Relaxed structures from a DFT study of these cases:
- interstitial F in Pd2Si (P-62m)
- a neutral Pd vacancy in Pd2Si (P-62m); the lowest of the inequivalent Pd sites
- F trapped at a vacancy of Pd in Pd2Si (P-62m); the lowest of the inequivalent Pd sites
- a neutral Si vacancy in Pd2Si (P-62m); the lowest of the inequivalent Si sites
- F trapped at a vacancy of Si in Pd2Si (P-62m); the lowest of the inequivalent Si sites
- F migration by the interstitial mechanism in Pd2Si (P-62m)

They can include metastable forms, forms that only their symmetry keeps from distorting, and reference structures, such as a clean host or a free molecule. Many lattices were held, and may come from another functional. Learned potentials proposed many of the starting structures, and made any amorphous part.

A perfect crystal (Pd2Si), loosely relaxed in r2SCAN+rVV10 with the lattice free:
{"group": "P-62m", "cell": {"a": 6.462, "c": 3.494}, "sites": [["Pd", "3f", 0, 0.7355, 0], ["Pd", "3g", 0, 0.3939, 0.5], ["Si", "1b", 0, 0, 0.5], ["Si", "2c", "1/3", "2/3", 0]]}

A supercell (1 F, 72 Pd and 36 Si atoms), relaxed in r2SCAN:
109
Lattice="0 -11.2138 0 -9.7114 -5.6069 0 0 0 -14.034" pbc="T T T"
Si -3.245 -13.076 -13.971
Pd -1.7 -11.165 -13.976
Pd -5.583 -9.768 -13.977
Si -3.239 -9.347 -14.017
Si -6.463 -7.473 -13.972
Si -0.004 -7.491 -13.97
Pd -2.437 -7.106 -13.978
Pd -8.14 -11.242 -13.926
Pd -8.855 -7.035 -13.928
Pd -2.429 -4.153 -13.924
Si -0.001 -3.744 -13.433
Si -9.683 -16.739 -12.262
Pd -7.647 -13.52 -12.254
Si -6.419 -11.28 -12.261
Pd -3.921 -11.295 -12.254
Pd -7.633 -8.966 -12.277
Pd -1.207 -8.959 -12.252
Pd -4.584 -7.781 -12.252
Pd -0.713 -5.734 -12.28
Si -3.325 -5.626 -12.261
Pd -7.129 -5.464 -12.255
Pd -4.655 -3.443 -12.256
Pd -1.36 -2.129 -12.277
Pd -8.199 -11.207 -10.562
Pd -8.858 -7.101 -10.563
Pd -2.373 -4.12 -10.568
Pd -8.853 -15.341 -10.465
Si -3.248 -13.076 -10.496
Pd -5.622 -12.699 -10.466
Pd -1.71 -11.193 -10.514
Pd -5.603 -9.747 -10.514
Si -3.236 -9.344 -10.51
Si -6.467 -7.469 -10.492
Si -0.001 -7.486 -10.491
Pd -2.405 -7.097 -10.51
Pd -4.951 -5.604 -10.461
Si -6.473 -3.737 -10.454
Si -0.001 -3.737 -10.438
Pd -7.785 -13.386 -8.771
Si -6.502 -11.196 -8.77
Pd -3.92 -11.204 -8.764
Pd -7.733 -8.997 -8.771
Pd -1.274 -9 -8.764
Pd -4.518 -7.823 -8.764
Pd -7.18 -5.653 -8.771
Si -3.207 -5.588 -8.769
Pd -0.692 -5.604 -8.77
Pd -4.455 -3.38 -8.77
Pd -1.282 -2.207 -8.771
Si -0.007 -0.034 -8.77
Pd -8.833 -15.348 -7.056
Si -3.252 -13.073 -7.054
Pd -5.638 -12.713 -7.054
Si -6.464 -7.468 -7.06
Si -0.002 -7.489 -7.062
Pd -4.956 -5.583 -7.059
Si -6.474 -14.95 -7.048
Pd -8.196 -11.203 -6.993
Pd -1.706 -11.189 -7.026
Pd -5.603 -9.751 -7.027
Si -3.237 -9.345 -7.032
Pd -8.863 -7.101 -6.993
Pd -2.409 -7.096 -7.03
Pd -2.372 -4.122 -6.985
Si -0.002 -3.738 -7.017
Si -9.677 -16.774 -5.274
Pd -7.719 -13.454 -5.253
Si -6.456 -11.266 -5.275
Pd -3.93 -11.306 -5.303
Pd -7.644 -8.959 -5.296
Pd -1.186 -8.955 -5.305
Pd -4.593 -7.766 -5.304
Pd -0.7 -5.727 -5.294
Pd -7.15 -5.558 -5.253
Si -3.297 -5.603 -5.275
Pd -1.367 -2.139 -5.294
Pd -4.565 -3.415 -5.249
Si -0.001 -3.737 -3.997
Si -9.697 -13.117 -3.6
Si -3.276 -13.081 -3.605
Pd -1.709 -11.151 -3.604
Pd -5.573 -9.767 -3.601
Si -3.241 -9.344 -3.562
Si -6.457 -7.443 -3.603
Pd -2.441 -7.114 -3.6
Pd -2.311 -4.153 -3.551
Pd -8.848 -15.348 -3.455
Pd -5.632 -12.698 -3.455
Pd -8.201 -11.136 -3.546
Pd -8.917 -7.138 -3.547
Pd -4.946 -5.597 -3.452
Si -6.475 -3.738 -3.383
Pd -7.809 -13.333 -1.764
Si -6.503 -11.121 -1.754
Pd -3.912 -11.096 -1.77
Pd -1.379 -9.052 -1.769
Pd -7.353 -8.722 -1.81
Pd -4.425 -7.882 -1.769
Pd -0.644 -6.099 -1.807
Pd -7.211 -5.705 -1.764
Si -3.142 -5.626 -1.754
Pd -4.403 -3.389 -1.763
Pd -1.717 -2.007 -1.814
Si -0.07 -0.071 -1.756
F -0.002 -3.735 -1.097
Pd -8.854 -15.318 -0.064
Pd -5.601 -12.708 -0.065
Pd -4.969 -5.617 -0.066
Si -6.475 -3.737 -0.142

A supercell (71 Pd and 36 Si atoms), relaxed in r2SCAN:
107
Lattice="0 -11.2138 0 -9.7114 -5.6069 0 0 0 -14.034" pbc="T T T"
Pd -8.829 -15.36 -13.998
Si -9.708 -13.115 -13.984
Si -9.706 -9.316 -13.989
Si -6.467 -7.47 -14.011
Pd -8.829 -7.071 -14.004
Pd -4.95 -5.606 -14.014
Si -6.466 -3.742 -14.011
Pd -7.748 -13.409 -12.279
Si -6.478 -11.215 -12.294
Pd -3.929 -11.207 -12.305
Si -0.032 -11.218 -12.277
Pd -7.751 -9.02 -12.28
Pd -1.308 -9.022 -12.305
Pd -4.487 -7.824 -12.29
Si -3.207 -5.607 -12.3
Pd -0.694 -5.605 -12.319
Pd -4.479 -3.389 -12.289
Pd -1.305 -2.197 -12.303
Pd -7.156 -5.61 -12.245
Pd -8.866 -15.332 -10.535
Pd -5.619 -12.7 -10.533
Pd -8.197 -11.215 -10.527
Pd -1.73 -11.216 -10.523
Pd -5.62 -9.731 -10.535
Si -3.245 -9.342 -10.53
Si -6.474 -7.473 -10.527
Si 0 -7.476 -10.517
Pd -8.866 -7.099 -10.529
Pd -2.37 -7.093 -10.532
Pd -4.939 -5.609 -10.533
Pd -2.371 -4.126 -10.529
Si -6.471 -3.743 -10.529
Si -0.001 -3.74 -10.514
Si -3.245 -1.874 -10.528
Pd -7.743 -13.427 -8.771
Si -6.474 -11.216 -8.771
Pd -3.936 -11.212 -8.771
Si -0.005 -11.213 -8.771
Pd -7.733 -9.002 -8.771
Pd -1.28 -9.011 -8.771
Pd -4.505 -7.816 -8.771
Pd -7.166 -5.595 -8.771
Si -3.235 -5.609 -8.771
Pd -0.693 -5.602 -8.771
Pd -4.503 -3.401 -8.771
Pd -1.289 -2.202 -8.771
Pd -8.867 -15.332 -7.006
Pd -5.619 -12.7 -7.009
Pd -8.197 -11.215 -7.015
Pd -1.73 -11.215 -7.019
Pd -5.62 -9.731 -7.007
Si -3.245 -9.342 -7.01
Si -6.474 -7.473 -7.015
Si 0 -7.475 -7.025
Pd -8.866 -7.099 -7.013
Pd -2.37 -7.093 -7.01
Pd -4.939 -5.609 -7.009
Pd -2.371 -4.126 -7.012
Si -6.471 -3.742 -7.013
Si -0.001 -3.74 -7.027
Si -3.245 -1.874 -7.013
Pd -7.748 -13.409 -5.262
Si -0.032 -11.218 -5.264
Pd -7.75 -9.02 -5.261
Pd -4.487 -7.824 -5.252
Pd -7.156 -5.61 -5.297
Pd -4.48 -3.389 -5.252
Si -6.478 -11.215 -5.247
Pd -3.929 -11.208 -5.237
Pd -1.307 -9.021 -5.236
Si -3.207 -5.607 -5.242
Pd -0.694 -5.606 -5.223
Pd -1.306 -2.196 -5.239
Si -9.708 -13.115 -3.557
Si -9.706 -9.316 -3.553
Pd -8.829 -15.36 -3.543
Pd -5.635 -12.707 -3.489
Pd -8.239 -11.217 -3.483
Pd -1.718 -11.215 -3.455
Pd -5.641 -9.722 -3.49
Si -3.237 -9.336 -3.463
Si -6.468 -7.471 -3.531
Pd -8.829 -7.071 -3.538
Pd -4.95 -5.607 -3.528
Pd -2.355 -4.141 -3.45
Si -6.466 -3.742 -3.531
Si -3.234 -1.88 -3.459
Pd -2.358 -7.077 -3.45
Pd -7.845 -13.402 -1.754
Si -6.532 -11.216 -1.754
Pd -3.956 -11.207 -1.754
Pd -7.853 -9.034 -1.754
Pd -1.144 -8.944 -1.754
Pd -4.53 -7.803 -1.754
Si -9.664 -5.605 -1.754
Pd -7.145 -5.6 -1.754
Si -3.252 -5.608 -1.754
Pd -4.521 -3.411 -1.754
Pd -1.156 -2.264 -1.754
Pd -1.718 -11.215 -0.053
Pd -2.358 -7.077 -0.058
Pd -2.355 -4.141 -0.058
Pd -5.635 -12.707 -0.018
Pd -8.238 -11.218 -0.024
Pd -5.641 -9.722 -0.018
Si -3.237 -9.336 -0.046
Si -3.234 -1.88 -0.048

A supercell (71 Pd and 36 Si atoms), relaxed in r2SCAN:
107
Lattice="0 -11.2138 0 -9.7114 -5.6069 0 0 0 -14.034" pbc="T T T"
Si -3.227 -9.389 -14.031
Si -0.007 -7.481 -14.032
Pd -2.36 -7.08 -14.032
Pd -3.822 -11.216 -12.423
Pd -1.436 -9.158 -12.383
Pd -1.431 -2.058 -12.387
Pd -7.754 -13.416 -12.287
Si -6.457 -11.214 -12.294
Si -0.09 -11.213 -12.346
Pd -7.748 -9.009 -12.286
Pd -4.487 -7.82 -12.291
Pd -7.189 -5.597 -12.302
Si -3.223 -5.607 -12.282
Pd -0.674 -5.601 -12.264
Pd -4.491 -3.398 -12.293
Pd -8.89 -15.33 -10.578
Si -6.485 -14.947 -10.577
Pd -5.586 -12.686 -10.556
Pd -5.589 -9.742 -10.556
Si -6.487 -7.479 -10.577
Pd -8.889 -7.097 -10.579
Pd -4.957 -5.608 -10.555
Si -9.694 -13.072 -10.506
Pd -8.167 -11.216 -10.521
Pd -1.718 -11.216 -10.499
Si -9.693 -9.355 -10.509
Si -3.222 -9.348 -10.49
Pd -2.358 -7.105 -10.537
Pd -2.36 -4.109 -10.539
Si -3.222 -1.866 -10.492
Pd -7.722 -13.438 -8.79
Si -6.458 -11.213 -8.776
Pd -3.93 -11.201 -8.755
Pd -7.728 -8.993 -8.791
Pd -1.243 -8.999 -8.761
Pd -4.53 -7.799 -8.792
Si -9.688 -5.608 -8.783
Pd -7.17 -5.602 -8.813
Si -3.245 -5.607 -8.787
Pd -0.69 -5.6 -8.769
Pd -4.521 -3.41 -8.792
Pd -1.244 -2.218 -8.761
Pd -8.835 -15.343 -7.017
Si -9.708 -13.085 -7.018
Pd -5.611 -12.707 -7.016
Pd -8.181 -11.218 -7.016
Pd -1.704 -11.216 -7.016
Pd -5.62 -9.717 -7.017
Si -9.704 -9.346 -7.016
Si -3.235 -9.341 -7.015
Si -6.473 -7.468 -7.018
Pd -8.837 -7.087 -7.017
Pd -2.391 -7.094 -7.016
Pd -4.961 -5.605 -7.017
Pd -2.391 -4.125 -7.016
Si -6.469 -3.74 -7.016
Si -3.231 -1.873 -7.017
Si -6.457 -11.213 -5.257
Pd -3.93 -11.203 -5.278
Pd -1.242 -8.998 -5.272
Pd -0.69 -5.602 -5.265
Pd -1.244 -2.218 -5.272
Pd -7.724 -13.438 -5.242
Pd -7.726 -8.991 -5.243
Pd -4.534 -7.797 -5.241
Si -9.688 -5.608 -5.25
Pd -7.169 -5.602 -5.22
Si -3.246 -5.607 -5.247
Pd -4.521 -3.411 -5.24
Pd -8.891 -15.33 -3.454
Si -6.485 -14.947 -3.454
Si -9.693 -13.071 -3.528
Pd -5.586 -12.686 -3.477
Pd -8.167 -11.214 -3.513
Pd -1.718 -11.217 -3.535
Pd -5.588 -9.742 -3.477
Si -9.693 -9.355 -3.526
Si -3.222 -9.348 -3.545
Si -6.486 -7.479 -3.454
Pd -8.889 -7.098 -3.454
Pd -2.357 -7.105 -3.498
Pd -4.956 -5.608 -3.476
Pd -2.359 -4.11 -3.494
Si -3.222 -1.866 -3.541
Si -3.221 -5.609 -1.751
Pd -0.674 -5.601 -1.768
Pd -7.755 -13.415 -1.746
Si -6.457 -11.213 -1.739
Si -0.093 -11.213 -1.687
Pd -7.748 -9.009 -1.746
Pd -4.481 -7.824 -1.742
Pd -7.189 -5.599 -1.732
Pd -4.488 -3.397 -1.741
Pd -3.822 -11.216 -1.609
Pd -1.444 -9.161 -1.649
Pd -1.432 -2.059 -1.646
Pd -8.906 -15.329 -0.001
Si -3.231 -13.041 0.001
Pd -5.626 -12.711 0
Pd -8.195 -11.212 0.001
Pd -5.622 -9.718 0.001
Si -6.483 -7.467 0.001
Pd -8.898 -7.095 0.001
Pd -4.953 -5.611 -0.001
Pd -2.363 -4.135 0.001
Si -6.485 -3.748 -0.001
Si -0.008 -3.728 0.001

A supercell (1 F, 71 Pd and 36 Si atoms), relaxed in r2SCAN:
108
Lattice="0 -11.2138 0 -9.7114 -5.6069 0 0 0 -14.034" pbc="T T T"
Si -9.657 -13.107 -14.015
Pd -8.203 -11.129 -14
Pd -5.559 -9.757 -13.972
Si -6.478 -7.488 -13.958
Pd -8.941 -7.173 -14.029
Pd -2.387 -4.09 -13.999
Si -0.063 -3.703 -13.407
Pd -7.733 -13.431 -12.277
Si -6.449 -11.255 -12.277
Pd -3.914 -11.349 -12.272
Si -0.013 -11.185 -12.29
Pd -7.632 -8.951 -12.259
Pd -1.194 -8.917 -12.3
Pd -4.416 -7.848 -12.277
Pd -7.172 -5.691 -12.273
Pd -0.702 -5.741 -12.308
Si -3.243 -5.638 -12.296
Pd -4.649 -3.451 -12.269
Pd -1.472 -2.062 -12.281
Pd -8.207 -11.188 -10.558
Pd -2.4 -4.108 -10.586
Pd -8.825 -15.362 -10.531
Si -9.691 -13.097 -10.495
Si -3.269 -13.047 -10.476
Pd -5.653 -12.707 -10.477
Pd -1.718 -11.128 -10.516
Pd -5.593 -9.745 -10.537
Si -3.232 -9.305 -10.501
Si -6.491 -7.49 -10.482
Pd -8.92 -7.12 -10.542
Pd -2.358 -7.068 -10.489
Pd -4.951 -5.655 -10.517
Si -6.462 -3.766 -10.506
Si -0.035 -3.739 -10.449
Pd -7.82 -13.394 -8.77
Si -6.509 -11.184 -8.773
Pd -3.928 -11.19 -8.774
Si -0.013 -11.219 -8.777
Pd -7.728 -8.999 -8.778
Pd -1.197 -8.958 -8.761
Pd -4.454 -7.852 -8.762
Pd -7.185 -5.683 -8.779
Si -3.225 -5.584 -8.77
Pd -0.692 -5.505 -8.765
Pd -4.528 -3.437 -8.785
Pd -1.374 -2.169 -8.786
Pd -5.636 -12.703 -7.089
Si -6.469 -3.769 -7.094
Pd -8.821 -15.386 -7.012
Si -9.676 -13.105 -7.002
Si -3.255 -13.049 -7.034
Pd -8.209 -11.212 -6.984
Pd -1.717 -11.15 -7.029
Pd -5.609 -9.731 -7.001
Si -3.224 -9.299 -7.026
Si -6.52 -7.506 -7.016
Pd -8.929 -7.134 -7.029
Pd -2.324 -7.047 -7.021
Pd -4.968 -5.665 -7.04
Pd -2.434 -4.098 -6.98
Si -0.049 -3.751 -6.969
Pd -7.683 -13.48 -5.29
Si -6.437 -11.261 -5.291
Pd -3.921 -11.314 -5.289
Pd -7.739 -8.999 -5.27
Pd -1.184 -8.941 -5.263
Pd -4.41 -7.841 -5.275
Pd -7.189 -5.768 -5.265
Si -3.258 -5.618 -5.263
Pd -4.726 -3.467 -5.308
Pd -1.428 -2.114 -5.264
Si -0.007 -0.03 -5.258
Pd -0.698 -5.492 -5.182
Si -9.65 -13.109 -3.617
Pd -8.109 -11.217 -3.592
Pd -5.564 -9.755 -3.588
Si -6.5 -7.511 -3.608
Pd -2.534 -4.056 -3.564
Pd -8.785 -15.4 -3.528
Si -3.27 -12.988 -3.506
Pd -5.635 -12.716 -3.455
Pd -1.713 -11.095 -3.521
Si -3.204 -9.258 -3.507
Pd -8.959 -7.211 -3.476
Pd -2.314 -7.011 -3.455
Pd -4.974 -5.665 -3.506
Si -6.451 -3.776 -3.476
Si -0.157 -3.797 -3.449
F -0.129 -4.702 -2.02
Pd -7.871 -13.347 -1.758
Pd -3.935 -11.167 -1.757
Si -6.491 -11.143 -1.755
Pd -1.08 -8.888 -1.776
Pd -7.405 -8.79 -1.757
Pd -4.421 -7.875 -1.77
Si -3.246 -5.556 -1.763
Pd -1.54 -2.059 -1.786
Si -0.003 -0.024 -1.76
Pd -7.183 -5.758 -1.746
Pd -4.581 -3.449 -1.723
Pd -5.663 -12.704 -0.052
Pd -2.329 -7.027 -0.1
Pd -8.79 -15.382 -0.001
Si -3.276 -13.031 -0.035
Pd -1.712 -11.1 -0.014
Si -3.204 -9.269 -0.038
Pd -4.949 -5.663 -0.001
Si -6.451 -3.776 -0.016

A supercell (1 F, 71 Pd and 36 Si atoms), relaxed in r2SCAN:
108
Lattice="0 -11.2138 0 -9.7114 -5.6069 0 0 0 -14.034" pbc="T T T"
Pd -5.69 -12.727 -14.006
Pd -5.52 -9.764 -14.015
Si -0.005 -7.497 -14.02
Pd -2.409 -7.148 -13.983
Si -3.207 -9.371 -13.377
Pd -1.437 -2.036 -12.416
Pd -7.823 -13.421 -12.267
Pd -3.934 -11.401 -12.273
Si -6.497 -11.228 -12.282
Si -0.035 -11.192 -12.324
Pd -7.742 -9.016 -12.301
Pd -4.654 -7.724 -12.271
Pd -7.162 -5.64 -12.278
Si -3.238 -5.576 -12.281
Pd -0.692 -5.539 -12.269
Pd -4.524 -3.401 -12.281
Pd -1.095 -8.922 -12.222
Pd -8.923 -7.114 -10.591
Pd -8.815 -15.372 -10.482
Si -3.241 -13.066 -10.486
Pd -5.664 -12.724 -10.5
Pd -8.181 -11.198 -10.515
Pd -1.723 -11.158 -10.545
Pd -5.584 -9.74 -10.54
Si -6.515 -7.481 -10.539
Pd -2.39 -7.09 -10.531
Pd -4.949 -5.591 -10.51
Pd -2.383 -4.088 -10.542
Si -6.472 -3.756 -10.515
Si -0.008 -3.745 -10.543
Si -9.685 -13.064 -10.43
Si -3.231 -9.329 -10.368
Si -6.471 -11.204 -8.771
Pd -3.929 -11.25 -8.769
Pd -7.724 -8.972 -8.797
Pd -1.222 -8.986 -8.761
Pd -4.532 -7.794 -8.767
Pd -7.167 -5.729 -8.785
Si -3.239 -5.592 -8.778
Pd -0.699 -5.561 -8.788
Pd -4.509 -3.395 -8.766
Pd -1.31 -2.18 -8.779
Si -0.002 -0.032 -8.779
Pd -7.779 -13.403 -8.742
Pd -8.815 -15.386 -7.028
Si -9.698 -13.092 -7.031
Si -3.242 -13.073 -7.009
Pd -5.63 -12.703 -7.005
Pd -8.198 -11.176 -7.035
Pd -1.718 -11.194 -7.011
Pd -5.61 -9.731 -7.033
Si -3.233 -9.324 -6.98
Si -6.487 -7.483 -7.014
Pd -8.891 -7.122 -7.019
Pd -2.368 -7.078 -7.022
Pd -4.952 -5.601 -7.018
Pd -2.382 -4.115 -7.027
Si -6.464 -3.747 -7.015
Si -0.014 -3.737 -7.017
Pd -7.821 -13.38 -5.311
Si -6.49 -11.185 -5.273
Pd -3.928 -11.209 -5.271
Pd -7.711 -8.987 -5.25
Pd -1.21 -8.978 -5.287
Pd -4.522 -7.821 -5.279
Pd -7.156 -5.74 -5.264
Si -9.703 -5.641 -5.263
Si -3.228 -5.59 -5.269
Pd -0.687 -5.556 -5.253
Pd -4.476 -3.401 -5.27
Pd -1.301 -2.195 -5.251
Pd -8.78 -15.385 -3.579
Si -9.679 -13.068 -3.606
Si -3.232 -13.068 -3.579
Pd -5.68 -12.737 -3.597
Si -6.451 -3.765 -3.559
Pd -8.183 -11.197 -3.484
Pd -1.711 -11.146 -3.518
Pd -5.582 -9.763 -3.481
Si -3.237 -9.315 -3.505
Si -6.474 -7.499 -3.474
Pd -8.891 -7.144 -3.463
Pd -2.4 -7.081 -3.547
Pd -4.941 -5.606 -3.533
Pd -2.378 -4.101 -3.459
Si -0.011 -3.762 -3.462
Pd -0.978 -8.775 -1.898
Si -9.71 -16.797 -1.761
Pd -7.741 -13.453 -1.77
Pd -3.951 -11.55 -1.83
Pd -4.569 -7.786 -1.774
Pd -7.156 -5.642 -1.77
Si -3.244 -5.645 -1.75
Pd -4.569 -3.416 -1.763
Si -6.45 -11.252 -1.745
Pd -7.675 -9.003 -1.704
Pd -0.714 -5.654 -1.743
Pd -1.414 -2.035 -1.641
F -2.372 -10.191 -0.529
Pd -8.851 -15.382 -0.009
Si -3.284 -13.077 -0.001
Pd -8.212 -11.216 -0.013
Si -6.475 -7.495 -0.026
Pd -8.888 -7.088 -0.005
Pd -4.946 -5.602 -0.009
Pd -2.392 -4.131 -0.026
Si -6.477 -3.766 -0.014
Si -0.025 -3.721 -0.038

A supercell (72 Pd and 35 Si atoms), relaxed in r2SCAN:
107
Lattice="0 -11.2138 0 -9.7114 -5.6069 0 0 0 -14.034" pbc="T T T"
Pd -7.774 -13.373 -12.298
Si -6.488 -11.192 -12.302
Pd -3.921 -11.205 -12.275
Pd -1.281 -9.001 -12.271
Pd -4.516 -7.819 -12.27
Pd -7.19 -5.653 -12.291
Si -3.217 -5.604 -12.302
Pd -4.46 -3.402 -12.293
Si -0.01 -0.022 -12.299
Pd -7.613 -8.908 -12.232
Pd -0.674 -5.766 -12.237
Pd -1.415 -2.142 -12.235
Si -9.71 -9.346 -10.814
Pd -8.846 -15.335 -10.552
Si -6.475 -14.95 -10.566
Pd -5.624 -12.707 -10.553
Pd -8.184 -11.174 -10.529
Pd -1.71 -11.176 -10.498
Pd -5.588 -9.755 -10.492
Si -3.24 -9.346 -10.523
Si -6.478 -7.479 -10.494
Si -0.005 -7.47 -10.507
Pd -8.892 -7.108 -10.524
Pd -2.422 -7.104 -10.496
Pd -4.956 -5.596 -10.547
Pd -2.345 -4.148 -10.526
Si -3.233 -1.87 -10.511
Pd -7.766 -13.407 -8.792
Pd -3.921 -11.271 -8.759
Si -6.477 -11.227 -8.773
Pd -7.727 -8.983 -8.755
Pd -1.233 -8.977 -8.765
Pd -4.563 -7.787 -8.76
Pd -0.679 -5.653 -8.759
Si -9.703 -5.601 -8.774
Pd -7.166 -5.614 -8.791
Si -3.243 -5.597 -8.771
Pd -4.489 -3.388 -8.788
Pd -1.317 -2.189 -8.761
Pd -8.837 -15.331 -7.018
Si -6.479 -14.951 -7.018
Pd -5.63 -12.72 -7.017
Pd -8.182 -11.208 -7.017
Pd -1.705 -11.184 -7.018
Pd -5.6 -9.752 -7.017
Si -3.242 -9.35 -7.017
Si -9.707 -9.342 -7.016
Si -6.485 -7.488 -7.017
Si -0.011 -7.465 -7.018
Pd -8.867 -7.085 -7.017
Pd -2.414 -7.102 -7.018
Pd -4.966 -5.586 -7.017
Pd -2.369 -4.134 -7.017
Si -3.225 -1.871 -7.017
Si -9.703 -16.814 -5.26
Pd -3.921 -11.271 -5.276
Si -6.477 -11.226 -5.262
Pd -7.726 -8.983 -5.279
Pd -1.232 -8.976 -5.27
Pd -4.563 -7.787 -5.274
Pd -0.679 -5.654 -5.276
Si -3.243 -5.598 -5.264
Pd -1.317 -2.188 -5.274
Pd -7.767 -13.407 -5.243
Pd -7.166 -5.614 -5.243
Pd -4.489 -3.388 -5.247
Pd -8.846 -15.335 -3.483
Si -6.475 -14.95 -3.469
Pd -5.625 -12.707 -3.483
Pd -8.184 -11.173 -3.505
Pd -1.71 -11.176 -3.536
Pd -5.588 -9.755 -3.542
Si -3.24 -9.346 -3.511
Si -6.478 -7.479 -3.54
Si -0.005 -7.47 -3.528
Pd -8.893 -7.109 -3.511
Pd -2.422 -7.104 -3.538
Pd -4.956 -5.596 -3.488
Pd -2.345 -4.148 -3.509
Si -3.234 -1.87 -3.524
Si 0.001 -3.739 -3.219
Pd -3.921 -11.206 -1.76
Pd -1.281 -9.001 -1.764
Pd -7.613 -8.909 -1.801
Pd -4.516 -7.819 -1.764
Pd -0.676 -5.767 -1.798
Pd -1.416 -2.144 -1.802
Pd -7.773 -13.373 -1.736
Si -6.488 -11.193 -1.733
Pd -7.191 -5.653 -1.744
Si -3.217 -5.604 -1.733
Pd -4.461 -3.402 -1.742
Si -0.01 -0.022 -1.735
Pd -8.855 -15.306 0
Si -6.477 -14.952 0
Si -9.695 -13.014 0
Pd -5.588 -12.715 0
Pd -1.713 -11.201 0
Pd -8.203 -11.094 0
Pd -5.606 -9.735 -0.001
Si -3.238 -9.348 0
Si -6.546 -7.494 -0.001
Pd -8.947 -7.159 0
Pd -2.396 -7.1 0
Pd -4.981 -5.623 0
Pd -2.277 -4.169 0
Si -3.185 -1.919 -0.001

A supercell (1 F, 72 Pd and 35 Si atoms), relaxed in r2SCAN:
108
Lattice="0 -11.2138 0 -9.7114 -5.6069 0 0 0 -14.034" pbc="T T T"
Pd -8.876 -15.299 -13.974
Pd -5.572 -12.702 -13.974
Pd -4.976 -5.643 -13.976
Si -6.478 -14.952 -13.909
F -9.702 -9.34 -13.313
Si -0.062 -11.243 -12.273
Si -6.468 -11.146 -12.275
Pd -3.901 -11.087 -12.258
Pd -1.4 -9.048 -12.256
Pd -4.415 -7.898 -12.258
Si -3.187 -5.645 -12.277
Pd -7.749 -13.373 -12.243
Pd -7.338 -8.714 -12.224
Pd -0.645 -6.103 -12.228
Pd -7.203 -5.636 -12.237
Pd -4.474 -3.423 -12.235
Pd -1.729 -1.999 -12.223
Si 0 -3.74 -11.571
Pd -8.247 -11.037 -10.572
Pd -8.979 -7.23 -10.566
Pd -2.198 -4.164 -10.569
Si -6.475 -3.738 -10.574
Pd -8.869 -15.336 -10.541
Pd -5.616 -12.684 -10.536
Pd -4.942 -5.62 -10.536
Si -9.697 -13.091 -10.405
Pd -1.709 -11.163 -10.43
Pd -5.581 -9.762 -10.43
Si -3.242 -9.345 -10.446
Si -6.479 -7.457 -10.392
Pd -2.432 -7.108 -10.43
Si -3.256 -1.88 -10.398
Pd -7.792 -13.357 -8.821
Si -6.495 -11.211 -8.765
Pd -7.198 -5.658 -8.824
Si -9.704 -5.62 -8.767
Si -3.224 -5.591 -8.764
Pd -4.442 -3.4 -8.823
Pd -3.92 -11.251 -8.711
Pd -1.241 -8.977 -8.717
Pd -7.645 -8.932 -8.697
Pd -4.556 -7.799 -8.712
Pd -0.672 -5.747 -8.701
Pd -1.395 -2.151 -8.704
Si -9.707 -9.341 -7.175
Pd -8.822 -15.332 -7.029
Si -6.479 -14.952 -7.016
Pd -5.636 -12.734 -7.035
Pd -8.183 -11.195 -7.019
Pd -1.695 -11.18 -6.971
Pd -5.602 -9.764 -6.965
Si -3.242 -9.349 -6.952
Si -6.485 -7.489 -6.969
Si -0.011 -7.465 -6.971
Pd -8.876 -7.091 -7.021
Pd -2.423 -7.096 -6.971
Pd -4.972 -5.575 -7.031
Pd -2.359 -4.138 -7.021
Si -3.223 -1.87 -6.976
Pd -7.775 -13.398 -5.263
Pd -3.923 -11.292 -5.28
Si -6.501 -11.233 -5.261
Pd -1.216 -8.972 -5.273
Pd -4.575 -7.777 -5.277
Si -9.686 -5.621 -5.26
Pd -7.17 -5.628 -5.264
Si -3.233 -5.573 -5.262
Pd -4.478 -3.387 -5.266
Pd -7.796 -9.008 -5.239
Pd -0.668 -5.586 -5.238
Pd -1.259 -2.236 -5.236
Pd -1.707 -11.168 -3.552
Pd -5.58 -9.762 -3.56
Si -3.239 -9.348 -3.561
Pd -2.432 -7.108 -3.553
Pd -8.847 -15.323 -3.526
Si -6.475 -14.949 -3.537
Pd -5.614 -12.711 -3.525
Pd -8.171 -11.219 -3.468
Si -6.478 -7.491 -3.549
Si -0.014 -7.463 -3.533
Pd -8.858 -7.073 -3.472
Pd -4.965 -5.602 -3.53
Pd -2.389 -4.136 -3.471
Si -3.223 -1.867 -3.529
Si -9.708 -9.344 -3.293
Si -9.703 -16.78 -1.759
Si -6.442 -11.239 -1.758
Pd -3.922 -11.249 -1.781
Pd -1.246 -8.983 -1.787
Pd -7.619 -8.94 -1.835
Pd -4.556 -7.795 -1.786
Pd -0.696 -5.742 -1.83
Si -3.28 -5.617 -1.756
Pd -1.382 -2.138 -1.831
Pd -7.669 -13.479 -1.738
Pd -7.151 -5.505 -1.743
Pd -4.605 -3.439 -1.745
Si -9.693 -13.057 -0.128
Pd -8.127 -11.212 -0.063
Pd -1.703 -11.187 -0.053
Pd -5.597 -9.752 -0.051
Si -6.511 -7.472 -0.126
Pd -2.412 -7.099 -0.055
Pd -8.885 -7.036 -0.06
Pd -2.415 -4.175 -0.056
Si -3.221 -1.899 -0.129
Si -3.237 -9.347 -0.044
